Relaxed surfaces of PtRu (P4/nmm)

Miller indices refer to the conventional cell with roughly a = 2.7 Å, c = 7.6 Å. A slab's termination, or an adsorbate's site, needn't be the most stable one. Unless it was free, the lattice is the bulk crystal's, which may come from another functional.

A (001) slab (4 Pt and 4 Ru atoms), relaxed in r2SCAN:
8
Lattice="2.7124 0 0 0 2.7124 0 0 0 27.9582" pbc="T T F"
Pt 2.034 2.034 7.257
Ru 0.678 0.678 9.19
Ru 2.034 2.034 10.934
Pt 0.678 0.678 12.929
Pt 2.034 2.034 15.029
Ru 0.678 0.678 17.024
Ru 2.034 2.034 18.768
Pt 0.678 0.678 20.701

A (102) slab (14 Pt and 14 Ru atoms), relaxed in r2SCAN:
28
Lattice="2.7124 0 0 0 9.5196 0 0 0 27.9127" pbc="T T F"
Pt 2.034 6.015 7.239
Pt 0.678 8.489 7.27
Ru 2.034 1.333 7.391
Ru 0.678 3.562 7.361
Ru 0.678 1.998 9.415
Pt 2.034 4.422 9.475
Pt 0.678 6.916 9.552
Ru 2.034 9.307 9.563
Ru 0.678 0.433 11.658
Pt 2.034 2.837 11.683
Pt 0.678 5.348 11.779
Ru 2.034 7.758 11.775
Pt 2.034 1.311 13.906
Ru 0.678 8.423 13.9
Pt 0.678 3.816 14.007
Ru 2.034 6.224 14.013
Ru 0.678 6.889 16.137
Pt 2.034 9.299 16.133
Pt 0.678 2.291 16.23
Ru 2.034 4.695 16.254
Ru 0.678 5.34 18.35
Pt 0.678 0.705 18.438
Pt 2.034 7.731 18.36
Ru 2.034 3.13 18.497
Ru 0.678 3.795 20.522
Ru 2.034 1.566 20.552
Pt 2.034 6.158 20.643
Pt 0.678 8.632 20.673
